Relaxed structures: P2/c InNbO4(110) on F-43m InP(110)

2 cells of InNbO4(110) on 3 of InP(110), with [1-10] along [1-1-2]; the film is strained by −0.9% and −4.6% in the plane and +3.4% along its normal. The learned potential PET-MAD placed the film on the substrate, for up to three pairs of terminations. DFT then relaxed up to 6 Å on each side of the interface, with the rest of the substrate held and the rest of the film rigid, and the same atoms of each slab alone.

The interface (53 In, 20 Nb, 80 O and 33 P atoms), relaxed in r2SCAN+rVV10:
186
Lattice="4.162 5.886 0 -8.3241 5.886 0 0 0 56" pbc="T T F"
P -2.083 4.235 7.038
P 2.079 4.235 7.038
P -2.083 10.121 7.038
In -4.165 5.468 7.699
In -0.003 5.468 7.699
In -4.165 11.354 7.699
In -2.078 2.93 9.259
In -6.24 8.816 9.259
In -2.078 8.816 9.259
P 0.002 1.466 9.359
P -4.16 7.352 9.359
P 0.002 7.352 9.359
P -2.08 4.383 11.393
P 2.082 4.383 11.393
P -2.08 10.269 11.393
In -4.16 5.865 11.453
In 0.002 5.865 11.453
In -4.16 11.752 11.453
P 0 1.472 13.499
In -2.081 2.943 13.499
In 2.081 2.943 13.499
P -4.162 7.357 13.499
P 0 7.357 13.499
In -2.081 8.829 13.499
In 0 0 15.58
P -6.243 4.414 15.58
P -2.081 4.415 15.58
P 2.081 4.415 15.58
In -4.162 5.886 15.58
In 0 5.886 15.58
P 0 1.472 17.661
In -2.081 2.943 17.661
In 2.081 2.943 17.661
P -4.162 7.357 17.661
P 0 7.357 17.661
In -2.081 8.829 17.661
In 0 0 19.742
P -6.243 4.414 19.742
P -2.081 4.415 19.742
P 2.081 4.415 19.742
In -4.162 5.886 19.742
In 0 5.886 19.742
P 0 1.472 21.823
In -2.081 2.943 21.823
In 2.081 2.943 21.823
P -4.162 7.357 21.823
P 0 7.357 21.823
In -2.081 8.829 21.823
P -2.101 4.385 23.911
P 2.11 4.427 23.933
In -8.296 5.905 23.899
In -4.186 5.855 23.881
In -0.008 5.852 23.892
P -2.094 10.26 23.908
P 0.05 1.62 25.918
In -2.174 2.871 25.973
P -4.165 7.287 25.973
P -0.029 7.262 26.005
In -2.091 8.78 26
In -6.118 8.857 26.043
In -8.131 5.795 27.709
In -0.034 5.556 27.91
In -4.469 5.703 27.946
P -2.21 4.341 28.012
P 2.254 4.461 28.157
P -2.191 9.96 28.186
O -5.416 7.086 29.442
O 0.092 0.527 29.868
O -0.726 5.963 29.901
O -3.925 3.796 30.355
In -4.888 10.299 30.491
Nb -2.387 4.83 30.586
Nb -6.715 7.202 30.684
In -0.254 7.749 30.702
O 1.412 3.163 30.994
O -3.161 6.4 31.042
O 1.719 7.237 31.163
O -2.846 10.191 31.23
O -1.654 4.066 32.114
O -5.993 6.674 32.344
O 2.909 4.995 32.429
O -1.285 8.016 32.458
In 0.324 3.802 32.789
Nb 2.239 6.765 32.832
Nb -2.011 9.786 32.825
O -0.198 1.712 32.955
In -3.957 6.722 32.963
O -4.426 4.629 33.12
O 0.383 5.834 33.165
O -3.806 8.749 33.238
O 1.167 7.958 34.021
O 1.838 3.156 34.123
O -2.289 6.104 34.133
O -3.025 10.863 34.138
In -2.785 4.074 34.371
In -7.006 7.006 34.381
Nb -0.672 7.046 34.394
Nb -4.856 9.956 34.413
O 2.764 5.829 34.819
O -1.429 8.745 34.833
O -0.75 3.796 34.971
O -4.947 6.784 35.002
O -0.14 6.48 36.091
O -4.302 9.423 36.091
O 0.517 1.591 36.26
O -3.645 4.535 36.26
Nb -0.241 3.305 36.696
Nb -4.403 6.248 36.696
In 1.9 6.257 36.719
In -2.262 9.2 36.719
O -2.056 2.387 37.032
O 1.39 4.209 36.988
O -6.218 5.33 37.032
O -2.772 7.152 36.988
O -1.326 4.521 37.896
O 3.552 5.643 37.939
O -5.488 7.463 37.896
O -0.61 8.586 37.939
Nb -3.141 3.602 38.233
Nb -7.303 6.545 38.233
In -1.119 6.537 38.207
In -5.281 9.479 38.207
O 0.265 2.373 38.667
O -3.897 5.316 38.667
O 0.921 6.316 38.838
O -3.241 9.258 38.838
O -2.625 3.053 39.932
O -6.787 5.996 39.932
O 2.194 4.05 40.101
O -1.968 6.993 40.101
Nb 1.436 5.763 40.537
Nb -2.726 8.706 40.537
In -0.585 2.829 40.56
In -4.747 5.772 40.56
O -1.096 0.781 40.829
O -5.258 3.724 40.829
O -0.38 4.845 40.873
O -4.542 7.788 40.873
O 0.351 6.979 41.738
O -3.811 9.922 41.738
O 1.066 2.216 41.781
O -3.096 5.159 41.781
In -3.604 3.109 42.048
In -7.766 6.052 42.048
Nb -1.464 6.06 42.074
Nb -5.626 9.003 42.074
O 1.942 4.831 42.508
O -2.22 7.774 42.508
O -1.564 2.888 42.68
O -5.726 5.831 42.68
O -0.901 5.508 43.764
O -5.063 8.451 43.764
O -0.283 0.643 43.936
O -4.445 3.586 43.936
Nb -1.038 2.347 44.377
Nb -5.2 5.29 44.377
In 1.137 5.283 44.406
In -3.025 8.226 44.406
O 0.618 3.213 44.656
O -3.544 6.156 44.656
O 1.312 7.297 44.746
O -2.85 10.24 44.746
O -2.119 3.569 45.556
O 2.79 4.679 45.591
O -6.281 6.512 45.556
O -1.372 7.622 45.591
In -1.815 5.57 45.812
In -5.977 8.513 45.812
Nb 0.232 8.568 45.921
Nb -3.93 11.511 45.921
O -0.594 1.43 46.407
O -4.756 4.373 46.407
O 0.177 5.171 46.513
O -3.985 8.114 46.513
O 0.666 8.124 47.625
O -3.496 11.067 47.625
O 1.859 3.113 47.771
O -2.303 6.056 47.771
In -1.597 1.702 48.246
Nb 0.715 4.455 48.151
In -5.759 4.644 48.246
Nb -3.447 7.399 48.151
O -0.691 3.424 48.906
O -4.853 6.367 48.906
O 1.743 5.822 48.951
O -2.419 8.765 48.951

The strained slab of P2/c InNbO4(110) alone (20 In, 20 Nb and 80 O atoms), relaxed in r2SCAN+rVV10:
120
Lattice="4.162 5.886 0 -8.3241 5.886 0 0 0 33.6" pbc="T T F"
O -3.452 3.495 7.216
O -7.614 6.438 7.216
O -1.021 5.888 7.271
O -5.183 8.831 7.271
In -0.124 7.622 7.93
In -4.287 10.565 7.93
Nb -2.424 4.857 8.027
Nb -6.586 7.8 8.027
O 0.595 3.257 8.408
O -3.567 6.2 8.408
O 1.768 7.068 8.554
O -2.394 10.011 8.554
O -1.891 4.145 9.666
O -6.053 7.088 9.666
O 3.034 4.941 9.781
O -1.128 7.884 9.781
Nb 2.211 6.639 10.265
Nb -1.951 9.582 10.265
In 0.102 3.743 10.367
In -4.06 6.686 10.367
O -0.343 1.694 10.582
O -4.505 4.637 10.582
O 0.398 5.746 10.629
O -3.764 8.689 10.629
O 1.142 7.904 11.444
O -3.02 10.847 11.444
O 1.825 3.165 11.54
O -2.337 6.108 11.54
In -2.851 4.037 11.773
In -7.013 6.98 11.773
Nb -0.676 6.967 11.804
Nb -4.838 9.91 11.804
O 2.74 5.736 12.241
O -1.422 8.679 12.241
O -0.813 3.811 12.422
O -4.975 6.754 12.422
O -0.149 6.435 13.507
O -4.311 9.378 13.507
O 0.508 1.546 13.676
O -3.654 4.489 13.676
Nb -0.25 3.259 14.112
Nb -4.412 6.202 14.112
In 1.892 6.211 14.135
In -2.27 9.155 14.135
O -2.065 2.341 14.448
O 1.381 4.164 14.404
O -6.227 5.285 14.448
O -2.781 7.107 14.404
O -1.334 4.475 15.312
O -5.496 7.418 15.312
O 3.543 5.598 15.355
O -0.619 8.541 15.355
Nb -3.149 3.557 15.649
Nb -7.311 6.5 15.649
In -1.127 6.491 15.623
In -5.29 9.434 15.623
O 0.256 2.327 16.083
O -3.906 5.27 16.083
O 0.912 6.27 16.254
O -3.25 9.213 16.254
O -2.634 3.007 17.348
O -6.796 5.95 17.348
O 2.185 4.005 17.517
O -1.977 6.947 17.517
In -0.594 2.784 17.976
In -4.756 5.727 17.976
Nb 1.427 5.718 17.953
Nb -2.735 8.661 17.953
O 3.058 6.622 18.245
O -1.104 9.565 18.245
O -0.388 4.8 18.289
O -4.55 7.743 18.289
O 1.058 2.171 19.197
O -3.104 5.114 19.197
O 0.342 6.934 19.154
O -3.82 9.877 19.154
In -3.613 3.063 19.464
In -7.775 6.006 19.464
Nb -1.473 6.015 19.49
Nb -5.635 8.958 19.49
O 1.933 4.785 19.925
O -2.229 7.729 19.925
O -1.573 2.842 20.096
O -5.735 5.785 20.096
O -0.91 5.463 21.18
O -5.072 8.406 21.18
O -0.291 0.598 21.353
O -4.453 3.541 21.353
Nb -1.047 2.302 21.793
Nb -5.209 5.245 21.793
In 1.128 5.238 21.822
In -3.034 8.181 21.822
O 0.609 3.167 22.072
O -3.553 6.111 22.072
O 1.303 7.252 22.162
O -2.859 10.195 22.162
O -2.127 3.524 22.972
O 2.781 4.634 23.007
O -6.29 6.467 22.972
O -1.381 7.577 23.007
In -1.823 5.524 23.229
In -5.985 8.467 23.229
Nb 0.223 8.523 23.337
Nb -3.939 11.466 23.337
O -0.602 1.385 23.823
O -4.764 4.327 23.823
O 0.168 5.126 23.929
O -3.994 8.069 23.929
O 0.658 8.079 25.041
O -3.504 11.022 25.041
O 1.851 3.068 25.187
O -2.311 6.011 25.187
Nb 0.706 4.41 25.567
Nb -3.456 7.353 25.567
In -1.606 1.656 25.662
In -5.768 4.599 25.662
O -0.7 3.379 26.322
O -4.862 6.322 26.322
O 1.734 5.777 26.367
O -2.428 8.72 26.367
